Relaxed structures from a DFT study of atomic O adsorbed on bare ZrN(100)

They can include metastable forms and reference structures, such as a clean host or a free molecule. Learned potentials proposed many of the starting structures, and made any amorphous part.

A slab (N52OZr52), relaxed in rev-vdW-DF2 with the first 52 atoms held:
105
Lattice="11.6754 0 0 0 11.6754 0 0 0 24.012" pbc="T T F"
N 0 0 5.003
Zr 2.245 0.449 5.003
N 4.49 0.898 5.003
Zr 6.735 1.348 5.003
N 8.982 1.796 5.003
Zr 11.227 2.245 5.003
N 1.796 2.694 5.003
Zr 4.042 3.144 5.003
N 6.287 3.593 5.003
Zr 8.532 4.042 5.003
N 10.777 4.49 5.003
Zr 1.348 4.939 5.003
N 3.593 5.389 5.003
Zr 5.838 5.838 5.003
N 8.083 6.287 5.003
Zr 10.328 6.735 5.003
N 0.898 7.185 5.003
Zr 3.144 7.634 5.003
N 5.389 8.083 5.003
Zr 7.634 8.532 5.003
N 9.879 8.982 5.003
Zr 0.449 9.43 5.003
N 2.694 9.879 5.003
Zr 4.939 10.328 5.003
N 7.185 10.777 5.003
Zr 9.43 11.227 5.003
Zr 0 0 7.293
N 2.245 0.449 7.293
Zr 4.49 0.898 7.293
N 6.735 1.348 7.293
Zr 8.982 1.796 7.293
N 11.227 2.245 7.293
Zr 1.796 2.694 7.293
N 4.042 3.144 7.293
Zr 6.287 3.593 7.293
N 8.532 4.042 7.293
Zr 10.777 4.49 7.293
N 1.348 4.939 7.293
Zr 3.593 5.389 7.293
N 5.838 5.838 7.293
Zr 8.083 6.287 7.293
N 10.328 6.735 7.293
Zr 0.898 7.185 7.293
N 3.144 7.634 7.293
Zr 5.389 8.083 7.293
N 7.634 8.532 7.293
Zr 9.879 8.982 7.293
N 0.449 9.43 7.293
Zr 2.694 9.879 7.293
N 4.939 10.328 7.293
Zr 7.185 10.777 7.293
N 9.43 11.227 7.293
Zr 2.245 0.449 9.583
N 4.493 0.9 9.611
Zr 6.735 1.352 9.582
N 8.978 1.81 9.628
Zr 11.226 2.243 9.584
N 1.794 2.697 9.611
Zr 4.04 3.144 9.584
N 6.291 3.598 9.626
Zr 8.525 4.082 9.585
N 10.772 4.495 9.626
Zr 1.343 4.939 9.582
N 3.606 5.392 9.628
Zr 5.878 5.845 9.585
N 8.083 6.287 9.592
Zr 10.288 6.728 9.585
N 0.885 7.182 9.628
Zr 3.148 7.635 9.582
N 5.394 8.079 9.626
Zr 7.641 8.492 9.585
N 9.875 8.976 9.626
Zr 0.451 9.43 9.584
N 2.696 9.877 9.611
Zr 4.94 10.33 9.584
N 7.188 10.764 9.628
Zr 9.431 11.222 9.582
N 11.673 11.673 9.611
Zr 11.674 0.001 11.779
Zr 4.492 0.897 11.779
Zr 8.982 1.786 11.783
Zr 1.797 2.696 11.779
Zr 6.284 3.587 11.786
Zr 10.783 4.487 11.786
Zr 3.582 5.388 11.783
Zr 0.908 7.185 11.783
Zr 5.384 8.086 11.786
Zr 9.882 8.986 11.786
Zr 2.693 9.878 11.779
Zr 7.184 10.787 11.783
N 2.245 0.449 11.916
N 6.737 1.354 11.917
N 11.223 2.244 11.915
N 4.041 3.146 11.915
N 8.537 4.021 11.862
N 1.34 4.941 11.917
N 5.817 5.833 11.862
N 10.349 6.741 11.862
N 3.151 7.633 11.917
N 7.629 8.553 11.862
N 0.45 9.427 11.915
N 4.943 10.329 11.915
N 9.429 11.219 11.917
Zr 8.083 6.287 12.368
O 8.083 6.286 14.164

A slab (N52OZr52), relaxed in vdW-DF2 with the first 52 atoms held:
105
Lattice="11.9497 0 0 0 11.9497 0 0 0 24.576" pbc="T T F"
N 0 0 5.12
Zr 2.298 0.46 5.12
N 4.596 0.92 5.12
Zr 6.894 1.379 5.12
N 9.192 1.838 5.12
Zr 11.49 2.298 5.12
N 1.838 2.758 5.12
Zr 4.137 3.217 5.12
N 6.435 3.677 5.12
Zr 8.733 4.137 5.12
N 11.03 4.596 5.12
Zr 1.379 5.056 5.12
N 3.677 5.515 5.12
Zr 5.975 5.975 5.12
N 8.273 6.435 5.12
Zr 10.571 6.894 5.12
N 0.92 7.353 5.12
Zr 3.217 7.813 5.12
N 5.515 8.273 5.12
Zr 7.813 8.733 5.12
N 10.111 9.192 5.12
Zr 0.46 9.651 5.12
N 2.758 10.111 5.12
Zr 5.056 10.571 5.12
N 7.353 11.03 5.12
Zr 9.651 11.49 5.12
Zr 0 0 7.464
N 2.298 0.46 7.464
Zr 4.596 0.92 7.464
N 6.894 1.379 7.464
Zr 9.192 1.838 7.464
N 11.49 2.298 7.464
Zr 1.838 2.758 7.464
N 4.137 3.217 7.464
Zr 6.435 3.677 7.464
N 8.733 4.137 7.464
Zr 11.03 4.596 7.464
N 1.379 5.056 7.464
Zr 3.677 5.515 7.464
N 5.975 5.975 7.464
Zr 8.273 6.435 7.464
N 10.571 6.894 7.464
Zr 0.92 7.353 7.464
N 3.217 7.813 7.464
Zr 5.515 8.273 7.464
N 7.813 8.733 7.464
Zr 10.111 9.192 7.464
N 0.46 9.651 7.464
Zr 2.758 10.111 7.464
N 5.056 10.571 7.464
Zr 7.353 11.03 7.464
N 9.651 11.49 7.464
Zr 2.298 0.46 9.813
Zr 6.894 1.385 9.812
Zr 11.49 2.296 9.814
Zr 4.134 3.218 9.814
Zr 8.724 4.186 9.82
Zr 1.373 5.055 9.812
Zr 6.024 5.984 9.82
N 8.273 6.434 9.799
Zr 10.522 6.885 9.82
Zr 3.223 7.814 9.812
Zr 7.822 8.683 9.82
Zr 0.462 9.651 9.814
Zr 5.056 10.573 9.814
Zr 9.652 11.484 9.812
N 4.599 0.922 9.853
N 9.189 1.853 9.874
N 1.836 2.761 9.853
N 6.439 3.682 9.868
N 11.025 4.6 9.868
N 3.692 5.519 9.874
N 0.904 7.35 9.874
N 5.521 8.269 9.868
N 10.107 9.187 9.868
N 2.76 10.108 9.853
N 7.357 11.016 9.874
N 11.946 11.947 9.854
Zr 11.948 0.003 12.071
Zr 4.598 0.916 12.071
Zr 9.193 1.826 12.074
Zr 1.842 2.759 12.071
Zr 6.433 3.671 12.074
N 8.738 4.122 12.135
Zr 11.036 4.594 12.074
Zr 3.665 5.514 12.074
N 5.96 5.969 12.135
N 10.586 6.9 12.135
Zr 0.932 7.355 12.074
Zr 5.51 8.274 12.074
N 7.808 8.747 12.135
Zr 10.113 9.198 12.074
Zr 2.754 10.11 12.071
Zr 7.353 11.043 12.074
N 2.298 0.46 12.184
N 6.895 1.387 12.187
N 11.487 2.3 12.184
N 4.138 3.221 12.184
N 1.371 5.057 12.187
N 3.225 7.812 12.187
N 0.458 9.648 12.184
N 5.059 10.569 12.184
N 9.65 11.482 12.187
Zr 8.273 6.434 12.724
O 8.273 6.434 14.536

A slab (N52OZr52), relaxed in RPBE with the first 52 atoms held:
105
Lattice="11.7758 0 0 0 11.7758 0 0 0 24.2184" pbc="T T F"
N 0 0 5.045
Zr 2.264 0.453 5.045
N 4.529 0.906 5.045
Zr 6.793 1.359 5.045
N 9.059 1.811 5.045
Zr 11.323 2.264 5.045
N 1.811 2.717 5.045
Zr 4.077 3.171 5.045
N 6.341 3.624 5.045
Zr 8.606 4.077 5.045
N 10.87 4.529 5.045
Zr 1.359 4.982 5.045
N 3.624 5.435 5.045
Zr 5.888 5.888 5.045
N 8.152 6.341 5.045
Zr 10.417 6.793 5.045
N 0.906 7.246 5.045
Zr 3.171 7.699 5.045
N 5.435 8.152 5.045
Zr 7.699 8.606 5.045
N 9.964 9.059 5.045
Zr 0.453 9.511 5.045
N 2.717 9.964 5.045
Zr 4.982 10.417 5.045
N 7.246 10.87 5.045
Zr 9.511 11.323 5.045
Zr 0 0 7.355
N 2.264 0.453 7.355
Zr 4.529 0.906 7.355
N 6.793 1.359 7.355
Zr 9.059 1.811 7.355
N 11.323 2.264 7.355
Zr 1.811 2.717 7.355
N 4.077 3.171 7.355
Zr 6.341 3.624 7.355
N 8.606 4.077 7.355
Zr 10.87 4.529 7.355
N 1.359 4.982 7.355
Zr 3.624 5.435 7.355
N 5.888 5.888 7.355
Zr 8.152 6.341 7.355
N 10.417 6.793 7.355
Zr 0.906 7.246 7.355
N 3.171 7.699 7.355
Zr 5.435 8.152 7.355
N 7.699 8.606 7.355
Zr 9.964 9.059 7.355
N 0.453 9.511 7.355
Zr 2.717 9.964 7.355
N 4.982 10.417 7.355
Zr 7.246 10.87 7.355
N 9.511 11.323 7.355
Zr 2.265 0.453 9.668
N 4.532 0.908 9.688
Zr 6.793 1.365 9.668
N 9.055 1.826 9.706
Zr 11.322 2.262 9.67
N 1.81 2.72 9.688
Zr 4.074 3.171 9.67
N 6.346 3.63 9.705
Zr 8.597 4.121 9.673
N 10.864 4.534 9.705
Zr 1.353 4.981 9.668
N 3.638 5.439 9.706
Zr 5.933 5.896 9.673
N 8.152 6.341 9.664
Zr 10.372 6.786 9.673
N 0.892 7.243 9.706
Zr 3.177 7.7 9.668
N 5.441 8.148 9.705
Zr 7.708 8.561 9.673
N 9.959 9.052 9.705
Zr 0.455 9.51 9.67
N 2.72 9.961 9.688
Zr 4.983 10.419 9.67
N 7.25 10.856 9.706
Zr 9.512 11.317 9.668
N 11.773 11.773 9.688
Zr -0.001 0.002 11.869
Zr 4.53 0.904 11.869
Zr 9.059 1.799 11.873
Zr 1.814 2.719 11.869
Zr 6.335 3.615 11.877
Zr 10.879 4.524 11.877
Zr 3.611 5.434 11.873
Zr 0.919 7.248 11.873
Zr 5.426 8.158 11.877
Zr 9.969 9.067 11.877
Zr 2.716 9.963 11.869
Zr 7.246 10.883 11.873
N 2.265 0.453 12.03
N 6.794 1.366 12.032
N 11.32 2.263 12.028
N 4.075 3.173 12.028
N 8.611 4.052 11.977
N 1.351 4.982 12.032
N 5.864 5.882 11.977
N 10.441 6.8 11.977
N 3.178 7.699 12.032
N 7.694 8.63 11.977
N 0.455 9.508 12.028
N 4.985 10.419 12.028
N 9.511 11.315 12.032
Zr 8.153 6.341 12.51
O 8.153 6.341 14.307
